Relaxed structures: P63/mmc NbSe2(0001) on Fm-3m Cu(111)

7 cells of NbSe2(0001) on 13 of Cu(111), with [1-540] along [3-41]; the film is strained by −0.8% and −0.8% in the plane and +0.5% along its normal. The learned potential PET-MAD placed the film on the substrate, for up to three pairs of terminations. DFT then relaxed up to 6 Å on each side of the interface, with the rest of the substrate held and the rest of the film rigid, and the same atoms of each slab alone.

The interface (78 Cu, 14 Nb and 28 Se atoms), relaxed in r2SCAN+rVV10:
120
Lattice="-2.5239 8.7432 0 -6.3098 -6.5574 0 0 0 35.84" pbc="T T F"
Cu -6.309 -3.648 6.923
Cu -3.785 -3.648 6.923
Cu -7.571 -1.462 6.923
Cu -5.047 -1.462 6.923
Cu -2.523 -1.462 6.923
Cu -6.309 0.724 6.923
Cu -3.785 0.724 6.923
Cu -1.261 0.724 6.923
Cu -7.571 2.909 6.923
Cu -5.047 2.909 6.923
Cu -2.523 2.909 6.923
Cu -3.785 5.095 6.923
Cu -2.523 7.281 6.923
Cu -6.31 -5.106 8.95
Cu -5.048 -2.92 8.95
Cu -6.31 -0.734 8.95
Cu -3.786 -0.734 8.95
Cu -1.262 -0.734 8.95
Cu -7.572 1.452 8.95
Cu -5.048 1.452 8.95
Cu -2.524 1.452 8.95
Cu -6.31 3.638 8.95
Cu -3.786 3.638 8.95
Cu -1.262 3.638 8.95
Cu -5.048 5.823 8.95
Cu -2.524 5.823 8.95
Cu -5.043 -4.369 10.983
Cu -6.305 -2.184 10.983
Cu -3.781 -2.184 10.983
Cu -7.567 0.002 10.983
Cu -5.043 0.002 10.983
Cu -2.519 0.002 10.983
Cu -8.829 2.188 10.983
Cu -6.305 2.188 10.983
Cu -3.781 2.188 10.983
Cu -1.257 2.188 10.983
Cu -5.043 4.374 10.983
Cu -2.519 4.374 10.983
Cu -3.781 6.559 10.983
Cu -6.325 -3.631 13.047
Cu -3.796 -3.629 13.037
Cu -7.591 -1.452 13.041
Cu -5.062 -1.447 13.034
Cu -2.532 -1.449 13.042
Cu -6.322 0.737 13.013
Cu -3.792 0.736 13.031
Cu -1.27 0.741 13.041
Cu -7.583 2.93 13.023
Cu -5.056 2.923 13.024
Cu -2.536 2.922 13.046
Cu -3.799 5.105 13.043
Cu -2.538 7.292 13.029
Cu -7.574 1.482 15.041
Cu -6.301 -5.076 15.094
Cu -5.051 -2.88 15.094
Cu -6.325 -0.694 15.069
Cu -3.794 -0.71 15.088
Cu -1.259 -0.709 15.088
Cu -5.054 1.467 15.056
Cu -2.525 1.468 15.105
Cu -6.31 3.665 15.064
Cu -3.803 3.653 15.104
Cu -1.273 3.668 15.114
Cu -5.057 5.849 15.104
Cu -2.541 5.855 15.092
Cu -5.029 -4.335 17.112
Cu -6.308 -2.13 17.111
Cu -7.584 0.042 17.085
Cu -5.054 0.02 17.104
Cu -2.508 -0.005 17.126
Cu -8.809 2.199 17.102
Cu -6.313 2.199 17.054
Cu -3.805 2.174 17.107
Cu -1.245 2.198 17.121
Cu -5.074 4.383 17.14
Cu -2.556 4.398 17.12
Cu -3.798 6.572 17.147
Cu -3.781 -2.152 17.157
Se -7.898 1.361 19.349
Se -5.907 -1.457 19.404
Se -2.475 -1.132 19.369
Se -4.438 1.692 19.4
Se -6.454 4.498 19.368
Se -3.005 4.779 19.439
Se -1.045 2.001 19.469
Nb -5.519 -5.422 21.08
Nb -4.086 -2.277 21.075
Nb -6.081 0.543 21.059
Nb -2.659 0.818 21.102
Nb -4.676 3.662 21.086
Nb -1.197 3.984 21.128
Nb -3.2 6.78 21.072
Se -5.882 -1.417 22.73
Se -2.472 -1.146 22.732
Se -7.884 1.357 22.715
Se -4.468 1.683 22.72
Se -1.027 1.98 22.732
Se -6.46 4.5 22.732
Se -3.035 4.805 22.73
Se -5.764 -3.38 25.718
Se -7.747 -0.57 25.718
Se -4.322 -0.258 25.718
Se -0.896 0.055 25.718
Se -6.305 2.553 25.718
Se -2.88 2.865 25.718
Se -4.863 5.675 25.718
Nb -5.583 -5.361 27.376
Nb -4.141 -2.238 27.376
Nb -6.124 0.572 27.376
Nb -2.699 0.884 27.376
Nb -4.682 3.695 27.376
Nb -1.256 4.007 27.376
Nb -3.24 6.817 27.376
Se -5.766 -3.384 29.054
Se -7.749 -0.574 29.054
Se -4.324 -0.262 29.054
Se -0.899 0.05 29.054
Se -6.307 2.548 29.054
Se -2.882 2.861 29.054
Se -4.865 5.671 29.054

The strained slab of P63/mmc NbSe2(0001) alone (14 Nb and 28 Se atoms), relaxed in r2SCAN+rVV10:
42
Lattice="-2.5239 8.7432 0 -6.3098 -6.5574 0 0 0 23.04" pbc="T T F"
Se -5.917 -1.426 6.717
Se -2.492 -1.114 6.717
Se -7.9 1.384 6.717
Se -4.475 1.697 6.717
Se -1.05 2.009 6.717
Se -6.458 4.507 6.717
Se -3.033 4.819 6.717
Nb -5.556 -5.382 8.397
Nb -4.113 -2.259 8.397
Nb -6.096 0.551 8.397
Nb -2.671 0.863 8.397
Nb -4.654 3.674 8.397
Nb -1.229 3.986 8.397
Nb -3.212 6.796 8.397
Se -5.916 -1.428 10.054
Se -2.491 -1.115 10.054
Se -7.899 1.383 10.054
Se -4.474 1.695 10.054
Se -1.049 2.007 10.054
Se -6.457 4.505 10.054
Se -3.032 4.818 10.054
Se -5.75 -3.4 12.987
Se -7.733 -0.59 12.987
Se -4.308 -0.278 12.987
Se -0.882 0.034 12.987
Se -6.291 2.532 12.987
Se -2.866 2.845 12.987
Se -4.849 5.655 12.987
Nb -5.569 -5.381 14.645
Nb -4.127 -2.258 14.645
Nb -6.11 0.552 14.645
Nb -2.685 0.864 14.645
Nb -4.668 3.675 14.645
Nb -1.242 3.987 14.645
Nb -3.226 6.797 14.645
Se -5.752 -3.405 16.323
Se -7.735 -0.594 16.323
Se -4.31 -0.282 16.323
Se -0.885 0.03 16.323
Se -6.293 2.528 16.323
Se -2.868 2.84 16.323
Se -4.851 5.651 16.323
